Relaxed structures: Im-3m Mo(110) on C2/m Lu2Si2O7(010)

9 cells of Mo(110) on 2 of Lu2Si2O7(010), with [3-31] along [100]; the film is strained by +0.2% and −2.6% in the plane and +0.9% along its normal. The learned potential PET-MAD placed the film on the substrate, for up to three pairs of terminations. DFT then relaxed up to 6 Å on each side of the interface, with the rest of the substrate held and the rest of the film rigid, and the same atoms of each slab alone.

The interface (Lu20Mo54O70Si20), relaxed in r2SCAN+rVV10:
164
Lattice="-1.4087 6.5516 0 -9.3987 0 0 0 0 48" pbc="T T F"
O -8.58 1.763 7.061
O -3.88 1.763 7.061
Lu -5.407 3.27 7.056
Lu -0.708 3.27 7.056
O -6.919 4.79 7.06
O -2.22 4.79 7.06
Si -7.795 1.431 8.422
Si -3.095 1.431 8.422
Si -7.71 5.116 8.419
Si -3.011 5.116 8.419
O -8.457 6.55 8.444
O -3.758 6.55 8.444
O -6.522 2.465 8.587
O -1.823 2.465 8.587
O -8.983 4.083 8.582
O -4.284 4.083 8.582
O -8.712 1.53 9.788
O -4.013 1.53 9.788
O -6.794 5.016 9.789
O -2.095 5.016 9.789
Lu -10.1 3.276 10.27
Lu -5.401 3.276 10.27
Lu -4.701 0 11.176
Lu -0.002 0 11.176
O -6.107 1.713 11.594
O -1.407 1.713 11.594
O -9.401 4.839 11.595
O -4.701 4.839 11.595
O -8.233 0.741 12.929
O -3.534 0.741 12.929
Si -7.026 1.823 12.929
Si -2.326 1.823 12.929
O -7.753 3.276 12.929
O -3.054 3.276 12.929
Si -8.481 4.728 12.929
Si -3.782 4.728 12.929
O -7.274 5.811 12.929
O -2.574 5.811 12.929
O -6.098 1.722 14.268
O -1.399 1.722 14.268
O -9.408 4.83 14.268
O -4.709 4.83 14.268
Lu -4.699 0 14.613
Lu 0 0 14.613
Lu -5.404 3.276 15.613
Lu -0.704 3.276 15.613
O -8.704 1.554 15.957
O -4.005 1.554 15.957
O -6.803 4.997 15.957
O -2.103 4.997 15.957
O -7.049 0 17.297
O -2.35 0 17.297
Si -7.777 1.452 17.297
Si -3.078 1.452 17.297
O -6.569 2.535 17.297
O -1.87 2.535 17.297
O -8.938 4.017 17.297
O -4.238 4.017 17.297
Si -7.73 5.099 17.297
Si -3.031 5.099 17.297
O -8.704 1.554 18.636
O -4.005 1.554 18.636
O -6.803 4.997 18.636
O -2.103 4.997 18.636
Lu -5.404 3.276 18.98
Lu -0.704 3.276 18.98
Lu -4.699 0 19.98
Lu 0 0 19.98
O -6.098 1.722 20.325
O -1.399 1.722 20.325
O -9.408 4.83 20.325
O -4.709 4.83 20.325
O -8.233 0.741 21.664
O -3.534 0.741 21.664
Si -7.026 1.823 21.664
Si -2.326 1.823 21.664
O -7.753 3.276 21.664
O -3.054 3.276 21.664
Si -8.481 4.728 21.664
Si -3.782 4.728 21.664
O -7.274 5.811 21.664
O -2.574 5.811 21.664
O -6.073 1.725 22.987
O -1.42 1.709 23.003
O -9.434 4.827 22.986
O -4.69 4.841 23.003
Lu -9.387 0.027 23.372
Lu -6.119 6.526 23.372
Lu -5.307 3.248 24.31
Lu -0.805 3.305 24.308
O -8.799 1.637 24.704
O -6.71 4.918 24.706
O -4.043 1.419 24.848
O -2.071 5.135 24.843
O -7.052 0.001 25.555
Si -7.738 1.419 25.929
O -6.542 2.512 25.912
O -8.969 4.039 25.907
Si -7.774 5.134 25.928
O -1.931 2.47 26.003
O -4.181 4.086 26.004
Si -3.153 1.403 26.226
Si -2.958 5.155 26.223
O -2.351 0.003 26.439
O -8.465 1.472 27.379
O -7.052 5.077 27.38
O -4.095 1.736 27.535
Lu -9.982 3.093 27.491
Lu -5.527 3.462 27.494
O -2.007 4.828 27.525
Mo -4.616 1.045 29.626
Mo -7.905 1.055 29.561
Mo -7.63 5.479 29.563
Mo -1.524 5.487 29.619
Mo -3.073 3.265 29.883
Mo -1.569 1.071 29.954
Mo -4.569 5.461 29.956
Mo -6.273 3.184 30.109
Mo -9.269 3.348 30.11
Mo -9.382 1.043 32.007
Mo -6.265 1.024 32.002
Mo -3.13 1.088 32.03
Mo -3.011 5.443 32.03
Mo -9.275 5.508 32.001
Mo -6.159 5.489 32.009
Mo -4.62 3.225 32.06
Mo -7.771 3.266 32.107
Mo -1.522 3.307 32.061
Mo -7.824 1.077 34.276
Mo -4.694 1.069 34.284
Mo -1.559 1.077 34.278
Mo -9.342 3.269 34.283
Mo -6.199 3.263 34.283
Mo -3.071 3.266 34.282
Mo -7.717 5.455 34.276
Mo -4.584 5.454 34.279
Mo -1.448 5.463 34.284
Mo -9.389 1.082 36.536
Mo -6.256 1.082 36.536
Mo -3.123 1.082 36.536
Mo -7.77 3.266 36.536
Mo -4.637 3.266 36.536
Mo -1.504 3.266 36.536
Mo -9.284 5.45 36.536
Mo -6.151 5.45 36.536
Mo -3.018 5.45 36.536
Mo -7.821 1.082 38.777
Mo -4.688 1.082 38.777
Mo -1.555 1.082 38.777
Mo -9.334 3.265 38.777
Mo -6.201 3.265 38.777
Mo -3.069 3.265 38.777
Mo -7.715 5.449 38.777
Mo -4.582 5.449 38.777
Mo -1.45 5.449 38.777
Mo -9.386 1.079 40.939
Mo -6.253 1.079 40.939
Mo -3.12 1.079 40.939
Mo -7.767 3.263 40.939
Mo -4.634 3.263 40.939
Mo -1.501 3.263 40.939
Mo -9.281 5.447 40.939
Mo -6.148 5.447 40.939
Mo -3.015 5.447 40.939

The strained slab of Im-3m Mo(110) alone (Mo54), relaxed in r2SCAN+rVV10:
54
Lattice="-1.4087 6.5516 0 -9.3987 0 0 0 0 25.6" pbc="T T F"
Mo -7.835 1.087 7.269
Mo -4.702 1.087 7.269
Mo -1.569 1.087 7.269
Mo -9.348 3.27 7.269
Mo -6.216 3.27 7.269
Mo -3.083 3.27 7.269
Mo -7.729 5.454 7.269
Mo -4.596 5.454 7.269
Mo -1.464 5.454 7.269
Mo -9.401 1.087 9.412
Mo -6.268 1.087 9.412
Mo -3.135 1.087 9.412
Mo -7.782 3.271 9.412
Mo -4.649 3.271 9.412
Mo -1.516 3.271 9.412
Mo -9.296 5.454 9.412
Mo -6.163 5.454 9.412
Mo -3.03 5.454 9.412
Mo -7.835 1.087 11.661
Mo -4.702 1.087 11.661
Mo -1.569 1.087 11.661
Mo -9.349 3.27 11.661
Mo -6.216 3.27 11.661
Mo -3.083 3.27 11.661
Mo -7.73 5.454 11.661
Mo -4.597 5.454 11.661
Mo -1.464 5.454 11.661
Mo -9.401 1.087 13.916
Mo -6.268 1.087 13.916
Mo -3.135 1.087 13.916
Mo -7.782 3.271 13.916
Mo -4.649 3.271 13.916
Mo -1.516 3.271 13.916
Mo -9.296 5.455 13.916
Mo -6.163 5.455 13.916
Mo -3.03 5.455 13.916
Mo -7.833 1.086 16.157
Mo -4.7 1.086 16.157
Mo -1.567 1.086 16.157
Mo -9.346 3.27 16.157
Mo -6.213 3.27 16.157
Mo -3.08 3.27 16.157
Mo -7.727 5.454 16.157
Mo -4.594 5.454 16.157
Mo -1.462 5.454 16.157
Mo -9.398 1.084 18.319
Mo -6.265 1.084 18.319
Mo -3.132 1.084 18.319
Mo -7.779 3.268 18.319
Mo -4.646 3.268 18.319
Mo -1.513 3.268 18.319
Mo -9.293 5.451 18.319
Mo -6.16 5.451 18.319
Mo -3.027 5.451 18.319
